Relaxed structures: Pbcn Rh2O3(010) on R-3c LaAlO3(10-14)

1 cell of Rh2O3(010) on 1 of LaAlO3(10-14), with [001] along [1-210]; the film is strained by +4.3% and −0.6% in the plane and −1.1% along its normal. The learned potential PET-MAD placed the film on the substrate, for up to three pairs of terminations. DFT then relaxed up to 6 Å on each side of the interface, with the rest of the substrate held and the rest of the film rigid, and the same atoms of each slab alone.

The interface (14 Al, 14 La, 96 O and 36 Rh atoms), relaxed in r2SCAN+rVV10:
160
Lattice="5.3496 0 0 0 7.5583 0 0 0 56" pbc="T T F"
O 4.331 3.742 7.423
O 4.316 7.544 7.466
O 2.484 1.871 8.331
La 5.292 1.87 8.424
O 2.603 5.635 8.39
La 5.268 5.641 8.388
Al 2.841 3.738 8.513
Al 2.821 7.549 8.535
O 1.249 7.492 9.612
O 1.307 3.794 9.689
O 3.935 3.668 9.939
O 3.873 0.053 10.006
O 0.126 1.863 11.148
Al 5.344 3.751 11.129
La 2.647 5.626 11.127
O 5.26 5.645 11.11
Al 0.007 7.535 11.128
La 2.646 1.879 11.174
O 1.434 7.44 12.37
O 4.011 3.67 12.484
O 1.331 3.849 12.473
O 4.123 0.06 12.591
La 0 1.868 13.804
O 2.524 1.868 13.804
Al 2.675 3.758 13.804
La 0 5.647 13.804
O 2.825 5.647 13.804
Al 2.675 7.537 13.804
O 4.087 3.655 15.064
O 1.262 7.434 15.064
O 3.937 0.089 15.214
O 1.413 3.868 15.214
O 0.15 1.875 16.474
La 2.675 1.875 16.474
Al 0 3.765 16.474
La 2.675 5.654 16.474
O 5.199 5.654 16.474
Al 0 7.544 16.474
O 3.937 3.662 17.733
O 1.413 7.441 17.733
O 4.087 0.096 17.884
O 1.262 3.875 17.884
La 0 1.882 19.143
O 2.524 1.882 19.143
Al 2.675 3.772 19.143
La 0 5.662 19.143
O 2.825 5.662 19.143
Al 2.675 7.551 19.143
O 4.1 3.74 20.394
O 3.972 0.031 20.52
O 1.3 7.436 20.456
O 1.423 3.884 20.582
O 0.095 1.886 21.679
Al 5.334 0.024 21.825
La 2.649 1.887 21.791
Al 5.349 3.745 21.829
La 2.701 5.67 21.804
O 5.302 5.663 21.931
O 3.893 3.584 23.037
O 1.328 0.149 23.221
O 3.975 0.18 23.154
O 1.257 3.615 23.348
O 2.647 5.653 24.167
La 5.275 1.887 24.426
La 0.089 5.656 24.468
Al 2.659 7.526 24.54
Al 2.761 3.832 24.595
O 2.716 1.876 24.973
O 4.388 3.929 25.5
O 3.997 7.11 25.707
O 1.364 7.067 26.047
O 1.913 4.191 26.302
O 0.468 1.945 26.661
Rh 5.16 0.129 27.239
Rh 2.369 2.292 27.154
Rh 0.053 3.85 27.227
Rh 2.807 6.189 27.157
O 3.219 0.47 27.941
O 4.715 5.724 27.882
O 3.92 3.075 28.199
O 1.315 3.112 28.739
O 2.057 5.718 29.003
O 0.564 0.452 29.069
Rh 2.82 3.89 29.741
Rh 0.143 6.058 29.736
Rh 2.466 0.101 29.76
Rh 5.142 2.285 29.753
O 3.228 1.938 30.465
O 4.736 4.234 30.453
O 3.989 6.859 30.754
O 1.308 6.855 31.297
O 0.553 1.942 31.587
O 2.063 4.233 31.589
Rh 5.152 0.101 32.304
Rh 2.474 2.292 32.3
Rh 0.146 3.883 32.3
Rh 2.822 6.072 32.303
O 3.231 0.452 33.017
O 4.741 5.722 33.018
O 3.982 3.09 33.315
O 1.308 3.085 33.848
O 0.558 0.453 34.148
O 2.067 5.72 34.146
Rh 2.477 0.104 34.86
Rh 5.148 2.294 34.862
Rh 2.818 3.881 34.863
Rh 0.148 6.071 34.861
O 3.231 1.942 35.575
O 4.739 4.231 35.575
O 3.987 6.864 35.875
O 1.314 6.869 36.407
O 0.553 1.942 36.706
O 2.063 4.233 36.708
Rh 5.152 0.101 37.422
Rh 2.474 2.292 37.419
Rh 0.146 3.883 37.419
Rh 2.822 6.072 37.422
O 3.231 0.452 38.135
O 4.741 5.722 38.136
O 3.982 3.09 38.433
O 1.308 3.085 38.966
O 0.558 0.453 39.267
O 2.067 5.72 39.265
Rh 2.477 0.104 39.979
Rh 5.148 2.294 39.981
Rh 2.818 3.881 39.981
Rh 0.148 6.071 39.979
O 3.231 1.942 40.694
O 4.739 4.231 40.693
O 3.987 6.864 40.993
O 1.314 6.869 41.526
O 0.553 1.942 41.824
O 2.063 4.233 41.826
Rh 5.152 0.101 42.541
Rh 2.474 2.292 42.537
Rh 0.146 3.883 42.537
Rh 2.822 6.072 42.54
O 3.231 0.452 43.254
O 4.741 5.722 43.254
O 3.983 3.09 43.561
O 1.308 3.086 44.094
O 0.554 0.444 44.394
O 2.068 5.73 44.393
Rh 2.47 0.114 45.099
Rh 5.163 2.281 45.131
Rh 2.804 3.893 45.132
Rh 0.152 6.06 45.099
O 3.192 1.959 45.807
O 4.776 4.215 45.808
O 3.985 6.861 46.115
O 1.311 6.867 46.621
O 0.556 1.93 47.019
O 2.053 4.239 47.023
Rh 5.143 0.077 47.627
Rh 2.823 6.094 47.629
Rh 2.574 2.254 47.693
Rh 0.036 3.914 47.694
O 3.288 0.441 48.319
O 4.678 5.727 48.319
O 3.98 3.083 48.593

The strained slab of Pbcn Rh2O3(010) alone (54 O and 36 Rh atoms), relaxed in r2SCAN+rVV10:
90
Lattice="5.3496 0 0 0 7.5583 0 0 0 35.84" pbc="T T F"
O 1.307 6.865 6.774
O 0.602 1.941 7.016
O 2.01 4.231 7.016
Rh 5.257 0.153 7.677
Rh 2.453 2.314 7.729
Rh 0.16 3.858 7.729
Rh 2.705 6.018 7.677
O 3.238 0.457 8.354
O 4.725 5.715 8.355
O 3.981 3.086 8.724
O 1.306 3.086 9.237
O 0.513 0.448 9.551
O 2.102 5.723 9.551
Rh 2.487 0.11 10.219
Rh 5.133 2.284 10.249
Rh 2.829 3.887 10.25
Rh 0.128 6.061 10.219
O 3.228 1.937 10.957
O 4.735 4.235 10.957
O 3.983 6.864 11.242
O 1.309 6.864 11.791
O 0.55 1.94 12.087
O 2.06 4.23 12.089
Rh 5.149 0.099 12.804
Rh 2.471 2.289 12.8
Rh 0.142 3.881 12.8
Rh 2.819 6.07 12.803
O 3.228 0.45 13.517
O 4.738 5.72 13.518
O 3.979 3.088 13.814
O 1.305 3.083 14.348
O 0.555 0.45 14.648
O 2.064 5.718 14.646
Rh 2.474 0.101 15.36
Rh 5.144 2.292 15.362
Rh 2.815 3.879 15.363
Rh 0.145 6.068 15.36
O 3.228 1.94 16.075
O 4.736 4.229 16.074
O 3.984 6.862 16.375
O 1.311 6.866 16.907
O 0.55 1.94 17.206
O 2.06 4.23 17.207
Rh 5.149 0.099 17.922
Rh 2.471 2.289 17.919
Rh 0.142 3.881 17.919
Rh 2.819 6.07 17.922
O 3.228 0.45 18.635
O 4.738 5.72 18.636
O 3.979 3.088 18.933
O 1.305 3.083 19.466
O 0.555 0.45 19.767
O 2.064 5.718 19.765
Rh 2.474 0.101 20.479
Rh 5.144 2.292 20.481
Rh 2.815 3.879 20.481
Rh 0.145 6.068 20.479
O 3.228 1.94 21.193
O 4.736 4.229 21.193
O 3.984 6.862 21.493
O 1.311 6.866 22.026
O 0.55 1.94 22.324
O 2.06 4.23 22.326
Rh 5.149 0.099 23.041
Rh 2.471 2.289 23.037
Rh 0.142 3.881 23.037
Rh 2.819 6.07 23.04
O 3.228 0.45 23.754
O 4.738 5.72 23.754
O 3.979 3.087 24.061
O 1.305 3.084 24.594
O 0.551 0.442 24.894
O 2.065 5.728 24.893
Rh 2.467 0.112 25.599
Rh 5.16 2.279 25.631
Rh 2.801 3.891 25.632
Rh 0.149 6.058 25.599
O 3.189 1.956 26.307
O 4.773 4.213 26.308
O 3.982 6.859 26.615
O 1.308 6.864 27.121
O 0.553 1.928 27.519
O 2.05 4.237 27.523
Rh 5.14 0.075 28.127
Rh 2.82 6.092 28.128
Rh 2.571 2.252 28.193
Rh 0.033 3.912 28.194
O 3.285 0.439 28.819
O 4.675 5.725 28.819
O 3.977 3.081 29.093

The interface (14 Al, 14 La, 96 O and 36 Rh atoms), relaxed in r2SCAN+rVV10:
160
Lattice="5.3496 0 0 0 7.5583 0 0 0 56" pbc="T T F"
O 3.652 3.746 7.429
O 1.693 7.523 7.427
O 0.055 1.879 8.39
La 2.665 1.887 8.394
La 2.684 5.663 8.393
O 5.296 5.656 8.392
Al 5.129 3.759 8.514
Al 0.22 7.539 8.514
O 3.93 0.034 9.572
O 1.417 3.813 9.577
O 4.14 3.696 10.003
O 1.208 7.476 10.002
La 0.002 1.863 11.142
O 2.571 1.865 11.12
Al 2.689 3.753 11.126
O 2.78 5.645 11.118
La 5.347 5.641 11.143
Al 2.66 7.532 11.125
O 4.055 0.058 12.415
O 1.296 3.838 12.418
O 3.959 3.661 12.526
O 1.392 7.439 12.527
O 0.15 1.861 13.801
La 2.675 1.861 13.801
Al 0 3.75 13.801
La 2.675 5.64 13.801
O 5.199 5.64 13.801
Al 0 7.53 13.801
O 3.937 3.647 15.06
O 1.413 7.427 15.06
O 4.087 0.081 15.211
O 1.262 3.861 15.211
La 0 1.868 16.47
O 2.524 1.868 16.47
Al 2.675 3.758 16.47
La 0 5.647 16.47
O 2.825 5.647 16.47
Al 2.675 7.537 16.47
O 4.087 3.655 17.73
O 1.262 7.434 17.73
O 3.937 0.089 17.88
O 1.413 3.868 17.88
O 0.15 1.875 19.14
La 2.675 1.875 19.14
Al 0 3.765 19.14
La 2.675 5.654 19.14
O 5.199 5.654 19.14
Al 0 7.544 19.14
O 3.925 3.733 20.39
O 4.051 0.024 20.515
O 1.374 7.428 20.453
O 1.252 3.877 20.577
O 2.58 1.878 21.675
Al 2.69 0.017 21.821
La 0.025 1.88 21.788
Al 2.675 3.738 21.826
La 5.323 5.663 21.8
O 2.722 5.656 21.927
O 4.131 3.577 23.034
O 4.049 0.173 23.15
O 1.347 0.142 23.218
O 1.418 3.608 23.344
O 0.029 5.646 24.163
La 2.749 1.88 24.423
La 2.585 5.649 24.465
Al 0.016 7.519 24.536
Al 5.263 3.825 24.592
O 5.308 1.869 24.97
O 3.636 3.922 25.496
O 4.028 7.103 25.703
O 1.311 7.061 26.043
O 0.761 4.185 26.298
O 2.206 1.938 26.657
Rh 2.864 0.123 27.235
Rh 0.305 2.285 27.151
Rh 2.621 3.844 27.223
Rh 5.218 6.183 27.153
O 4.805 0.464 27.937
O 3.31 5.718 27.879
O 4.103 3.068 28.195
O 1.359 3.107 28.736
O 0.618 5.712 29
O 2.111 0.447 29.066
Rh 5.203 3.884 29.737
Rh 2.533 6.053 29.733
Rh 0.21 0.096 29.756
Rh 2.88 2.28 29.75
O 3.288 4.229 30.45
O 4.795 1.932 30.461
O 4.038 6.854 30.75
O 1.37 6.852 31.294
O 2.117 1.937 31.585
O 0.608 4.228 31.584
Rh 2.877 0.098 32.3
Rh 0.2 2.287 32.297
Rh 2.529 3.878 32.297
Rh 5.207 6.069 32.3
O 4.796 0.448 33.014
O 3.286 5.718 33.013
O 4.037 3.08 33.311
O 1.363 3.085 33.844
O 2.122 0.45 34.143
O 0.613 5.717 34.145
Rh 0.202 0.1 34.857
Rh 2.873 2.289 34.859
Rh 5.202 3.876 34.859
Rh 2.531 6.066 34.856
O 4.794 1.939 35.571
O 3.286 4.228 35.571
O 4.042 6.865 35.871
O 1.369 6.86 36.404
O 2.117 1.937 36.704
O 0.608 4.228 36.702
Rh 2.877 0.098 37.418
Rh 0.2 2.287 37.415
Rh 2.529 3.878 37.415
Rh 5.207 6.069 37.419
O 4.796 0.448 38.132
O 3.286 5.718 38.132
O 4.037 3.08 38.429
O 1.363 3.085 38.962
O 2.122 0.45 39.261
O 0.613 5.717 39.263
Rh 0.202 0.1 39.975
Rh 2.873 2.289 39.977
Rh 5.202 3.876 39.977
Rh 2.531 6.066 39.975
O 4.794 1.939 40.689
O 3.286 4.228 40.69
O 4.042 6.865 40.99
O 1.369 6.86 41.522
O 2.117 1.937 41.822
O 0.608 4.228 41.82
Rh 2.877 0.098 42.536
Rh 0.2 2.287 42.533
Rh 2.529 3.878 42.533
Rh 5.207 6.069 42.537
O 4.796 0.448 43.251
O 3.286 5.718 43.25
O 4.037 3.08 43.558
O 1.363 3.084 44.091
O 2.123 0.44 44.389
O 0.609 5.726 44.39
Rh 0.207 0.11 45.095
Rh 2.858 2.277 45.129
Rh 5.218 3.889 45.127
Rh 2.524 6.056 45.095
O 4.83 1.955 45.804
O 3.247 4.211 45.803
O 4.04 6.867 46.111
O 1.366 6.862 46.617
O 2.108 1.931 47.019
O 0.611 4.24 47.015
Rh 2.878 0.076 47.625
Rh 5.198 6.093 47.624
Rh 0.091 2.256 47.69
Rh 2.628 3.916 47.689
O 4.733 0.443 48.316
O 3.343 5.729 48.315
O 4.035 3.087 48.589

The interface (14 Al, 14 La, 96 O and 36 Rh atoms), relaxed in r2SCAN+rVV10:
160
Lattice="5.3496 0 0 0 7.5583 0 0 0 56" pbc="T T F"
O 1.676 3.75 7.434
O 3.669 7.53 7.437
O 0.037 1.844 8.408
La 2.666 1.843 8.384
La 2.683 5.625 8.384
O 5.315 5.625 8.406
Al 0.211 3.741 8.525
Al 5.137 7.52 8.526
O 3.907 3.704 9.535
O 1.441 7.483 9.54
O 4.159 0.001 10.036
O 1.188 3.781 10.034
La 0.007 1.851 11.139
O 2.598 1.855 11.112
Al 2.676 3.744 11.117
O 2.753 5.633 11.113
La 5.341 5.63 11.139
Al 2.672 7.523 11.119
O 4.128 3.674 12.331
O 1.222 7.453 12.333
O 3.88 0.045 12.599
O 1.469 3.824 12.6
O 0.15 1.861 13.793
La 2.675 1.861 13.793
Al 0 3.75 13.793
La 2.675 5.64 13.793
O 5.199 5.64 13.793
Al 0 7.53 13.793
O 3.937 3.647 15.053
O 1.413 7.427 15.053
O 4.087 0.081 15.204
O 1.262 3.861 15.204
La 0 1.868 16.463
O 2.524 1.868 16.463
Al 2.675 3.758 16.463
La 0 5.647 16.463
O 2.825 5.647 16.463
Al 2.675 7.537 16.463
O 4.087 3.655 17.723
O 1.262 7.434 17.723
O 3.937 0.089 17.873
O 1.413 3.868 17.873
O 0.15 1.875 19.133
La 2.675 1.875 19.133
Al 0 3.765 19.133
La 2.675 5.654 19.133
O 5.199 5.654 19.133
Al 0 7.544 19.133
O 3.948 3.645 20.407
O 4.021 0.112 20.476
O 1.272 3.802 20.545
O 1.345 7.505 20.479
O 2.753 5.655 21.666
La 5.332 1.876 21.785
Al 2.681 3.793 21.812
La 0.032 5.67 21.794
Al 2.705 7.517 21.818
O 2.596 1.875 21.918
O 4.101 3.887 23.095
O 4.123 7.411 23.071
O 1.398 3.974 23.251
O 1.411 7.335 23.293
O 0.098 1.865 24.158
La 2.606 1.862 24.448
La 2.79 5.654 24.418
Al 0.052 3.733 24.529
Al 5.279 0.048 24.589
O 5.311 5.646 24.959
O 3.654 0.152 25.506
O 4.043 3.325 25.678
O 1.329 3.274 26.043
O 0.779 0.397 26.29
O 2.218 5.714 26.645
Rh 5.232 2.398 27.142
Rh 0.316 6.058 27.142
Rh 2.634 0.06 27.219
Rh 2.88 3.897 27.222
O 3.324 1.934 27.869
O 4.819 4.237 27.925
O 4.115 6.84 28.188
O 1.37 6.876 28.727
O 0.63 1.927 28.988
O 2.126 4.218 29.053
Rh 5.214 0.097 29.728
Rh 2.546 2.267 29.722
Rh 0.223 3.868 29.745
Rh 2.893 6.051 29.741
O 3.299 0.443 30.44
O 4.808 5.704 30.451
O 4.051 3.068 30.74
O 1.382 3.065 31.283
O 0.62 0.442 31.574
O 2.13 5.709 31.576
Rh 2.541 0.092 32.287
Rh 5.219 2.283 32.29
Rh 2.889 3.87 32.29
Rh 0.212 6.059 32.287
O 3.298 1.931 33.003
O 4.808 4.22 33.004
O 4.049 6.852 33.301
O 1.375 6.857 33.834
O 0.625 1.931 34.135
O 2.134 4.222 34.133
Rh 5.214 0.09 34.849
Rh 2.544 2.28 34.847
Rh 0.215 3.872 34.847
Rh 2.885 6.061 34.849
O 3.298 0.441 35.562
O 4.806 5.711 35.561
O 4.054 3.078 35.861
O 1.381 3.073 36.394
O 0.62 0.442 36.692
O 2.13 5.709 36.694
Rh 2.541 0.092 37.405
Rh 5.219 2.283 37.409
Rh 2.889 3.87 37.408
Rh 0.212 6.059 37.405
O 3.298 1.931 38.122
O 4.808 4.22 38.122
O 4.049 6.852 38.419
O 1.375 6.857 38.953
O 0.625 1.931 39.253
O 2.134 4.222 39.251
Rh 5.214 0.09 39.967
Rh 2.544 2.28 39.965
Rh 0.215 3.872 39.965
Rh 2.885 6.061 39.968
O 3.298 0.441 40.68
O 4.806 5.711 40.679
O 4.054 3.078 40.98
O 1.381 3.073 41.512
O 0.62 0.442 41.81
O 2.13 5.709 41.812
Rh 2.541 0.092 42.523
Rh 5.219 2.283 42.527
Rh 2.889 3.87 42.526
Rh 0.212 6.059 42.523
O 3.298 1.931 43.24
O 4.808 4.22 43.241
O 4.049 6.852 43.548
O 1.375 6.856 44.081
O 0.621 1.94 44.38
O 2.135 4.212 44.379
Rh 5.23 0.102 45.117
Rh 2.537 2.27 45.085
Rh 0.219 3.882 45.085
Rh 2.871 6.049 45.119
O 3.259 0.425 45.793
O 4.843 5.727 45.794
O 4.052 3.081 46.101
O 1.378 3.075 46.608
O 0.623 0.453 47.005
O 2.12 5.703 47.01
Rh 5.21 2.307 47.614
Rh 2.89 3.848 47.615
Rh 2.641 0.13 47.679
Rh 0.103 6.028 47.68
O 3.355 1.943 48.305
O 4.745 4.215 48.306
O 4.047 6.859 48.579
